Relaxed structures from a DFT study of these cases:
- bulk polar (Pca21) ZrO2; stress-free
- bulk rock-salt HfN; stress-free
- a shorted capacitor of polar (Pca21) ZrO2 (001) between Hf-ended HfN(111) electrodes; 8 cation planes thick, rock-salt HfN strained to fit the film, abrupt single-domain model

They can include metastable forms, forms that only their symmetry keeps from distorting, and reference structures, such as a clean host or a free molecule. Many lattices were held, and may come from another functional. Learned potentials proposed many of the starting structures, and made any amorphous part.

A periodic stack of film and electrode (40 Hf, 30 N, 96 O and 48 Zr atoms), relaxed in r2SCAN+rVV10 with its third lattice vector free:
214
Lattice="5.2694 0 0 0 15.1772 0 1.359 1.1564 31.3351" pbc="T T T"
Zr 5.075 5.05 0.028
Zr 2.441 7.66 0.021
O 3.676 1.119 0.815
O 3.404 6.042 0.793
O 0.77 6.672 0.789
O 1.018 11.603 0.795
O 1.09 1.465 0.905
O 3.7 11.231 0.879
O 1.398 4.042 1.024
O 4.031 8.665 1.019
O 4.116 13.805 1.017
O 1.483 14.079 1.022
O 4.054 3.622 1.18
O 1.417 9.095 1.161
Zr 0.136 2.568 2.416
Zr 2.768 10.134 2.41
Zr 5.371 12.69 2.358
Zr 2.734 15.202 2.359
Zr 2.714 4.985 2.47
Zr 5.347 7.721 2.465
O 4.471 6.052 3.245
O 1.836 6.656 3.241
O 4.475 1.024 3.293
O 4.49 11.16 3.335
O 1.844 11.689 3.279
O 1.852 1.542 3.356
O 3.713 13.821 3.632
O 1.077 14.066 3.635
O 3.754 3.666 3.731
O 1.122 3.96 3.66
O 3.757 8.745 3.654
O 1.122 9.044 3.717
Zr 2.45 2.619 5.025
Zr 5.065 5.002 4.98
Zr 2.432 7.699 4.975
Zr 5.084 10.087 5.013
Zr 2.449 12.768 4.957
Zr 5.085 15.119 4.963
O 3.353 0.986 5.822
O 0.694 1.591 5.81
O 3.321 6.031 5.764
O 0.684 6.674 5.755
O 3.326 11.114 5.794
O 0.716 11.722 5.81
O 1.394 4 6.248
O 4.029 8.706 6.237
O 4.048 13.765 6.24
O 1.415 14.118 6.241
O 4.039 3.653 6.274
O 1.403 9.051 6.259
Zr 5.382 2.621 7.542
Zr 2.754 5.002 7.529
Zr 5.382 7.695 7.519
Zr 2.744 10.083 7.527
Zr 5.395 12.761 7.532
Zr 2.76 15.123 7.538
O 1.874 1.607 8.323
O 4.503 6.03 8.311
O 1.869 6.673 8.293
O 4.509 11.097 8.307
O 4.497 0.972 8.357
O 1.86 11.731 8.35
O 3.792 3.647 8.813
O 1.164 3.989 8.806
O 3.795 8.716 8.788
O 1.154 9.053 8.79
O 3.797 13.761 8.825
O 1.161 14.119 8.825
Zr 2.446 2.624 10.084
Zr 5.083 4.997 10.071
Zr 2.449 7.696 10.05
Zr 5.084 10.078 10.064
Zr 2.43 12.767 10.098
Zr 5.065 15.113 10.106
O 0.703 6.666 10.842
O 3.321 11.098 10.84
O 3.324 0.965 10.908
O 0.684 1.603 10.864
O 3.337 6.039 10.866
O 0.697 11.724 10.913
O 4.042 3.636 11.342
O 4.035 8.723 11.334
O 1.408 9.049 11.31
O 1.404 3.983 11.359
O 4.021 13.758 11.407
O 1.387 14.118 11.401
Zr 5.392 2.61 12.632
Zr 2.798 4.978 12.61
Zr 5.389 7.712 12.579
Zr 2.734 10.097 12.603
Zr 5.408 12.768 12.674
Zr 2.768 15.103 12.673
O 1.868 1.607 13.423
O 4.512 6.033 13.403
O 4.476 11.106 13.416
O 4.488 0.966 13.496
O 1.821 6.602 13.465
O 1.852 11.739 13.492
O 1.19 9.089 13.806
O 3.87 3.624 13.87
O 1.232 3.997 13.9
O 3.818 8.689 13.872
O 3.819 13.728 14
O 1.185 14.152 13.985
Zr 2.376 7.72 15.11
Zr 2.426 2.66 15.158
Zr 5.172 5.039 15.151
Zr 4.972 10.05 15.161
Zr 2.327 12.815 15.296
Zr 4.961 15.046 15.283
O 3.803 6.406 16.049
O 1.018 1.295 16.1
O 3.599 11.373 16.142
O 3.639 1.3 16.181
O 1.043 8.838 16.214
O 0.993 11.414 16.158
O 3.894 3.848 16.321
O 1.184 6.321 16.296
O 3.631 8.893 16.409
O 1.244 3.781 16.503
O 0.991 13.895 16.541
O 3.634 13.972 16.592
Zr 2.661 5.181 17.365
Zr 2.274 10.159 17.546
Zr 4.988 2.377 17.554
Zr 5.016 7.869 17.579
Zr 4.891 12.413 17.556
Zr 2.234 15.319 17.593
O 3.964 0.776 18.801
O 1.4 2.157 18.783
O 3.906 6.506 18.797
O 1.485 8.14 18.757
O 3.938 3.761 18.869
O 1.393 5.2 18.974
Hf 5.737 9.776 20.075
Hf 3.114 8.229 20.18
Hf 5.77 15.849 20.229
Hf 3.114 2.196 20.253
Hf 5.778 3.7 20.292
Hf 3.143 5.191 20.342
Hf 5.781 6.717 20.271
Hf 3.141 11.338 20.25
Hf 3.205 14.378 20.306
Hf 5.823 12.851 20.373
N 1.375 2.185 21.648
N 4.019 6.756 21.602
N 1.373 8.265 21.565
N 4.017 9.765 21.554
N 1.371 11.255 21.585
N 4.038 12.827 21.631
N 1.408 14.389 21.646
N 4.024 3.685 21.666
N 1.37 5.216 21.652
N 4.02 15.884 21.659
Hf 4.905 8.261 22.919
Hf 2.264 9.783 22.887
Hf 4.898 11.297 22.907
Hf 2.264 12.814 22.942
Hf 4.906 2.198 22.983
Hf 2.258 3.729 22.995
Hf 4.888 5.247 22.987
Hf 2.266 6.745 22.972
Hf 4.896 14.324 22.97
Hf 2.255 15.843 22.975
N 3.137 2.183 24.343
N 5.774 3.688 24.348
N 3.145 5.214 24.35
N 5.777 6.761 24.318
N 3.15 8.289 24.295
N 5.787 9.8 24.307
N 3.144 11.294 24.312
N 5.781 12.809 24.34
N 3.135 14.333 24.347
N 5.771 15.855 24.359
Hf 4.026 3.709 25.727
Hf 1.385 5.227 25.675
Hf 4.027 6.734 25.658
Hf 1.399 8.254 25.652
Hf 4.024 9.778 25.67
Hf 1.393 11.305 25.705
Hf 4.02 12.826 25.718
Hf 1.381 14.342 25.739
Hf 1.39 2.187 25.75
Hf 4.016 15.849 25.752
N 2.27 3.726 27.043
N 4.914 5.218 27.024
N 2.272 6.736 26.979
N 4.908 8.267 26.962
N 2.282 9.789 26.991
N 4.91 11.287 27.018
N 2.255 12.786 27.037
N 4.891 2.22 27.053
N 4.878 14.301 27.054
N 2.242 15.883 27.065
Hf 5.773 6.761 28.324
Hf 3.135 8.255 28.312
Hf 3.174 5.241 28.379
Hf 5.8 9.762 28.354
Hf 3.177 11.276 28.435
Hf 5.75 12.78 28.424
Hf 3.086 14.33 28.361
Hf 5.724 15.84 28.377
Hf 3.121 2.215 28.451
Hf 5.813 3.72 28.464
O 2.253 6.74 29.674
O 4.888 8.278 29.668
O 2.302 3.857 29.818
O 2.371 9.71 29.848
O 4.943 11.142 29.789
O 5.007 5.311 29.868
Zr 3.954 3.729 31.192
Zr 6.58 11.297 31.181
Zr 6.594 1.169 31.288
Zr 3.955 13.854 31.277
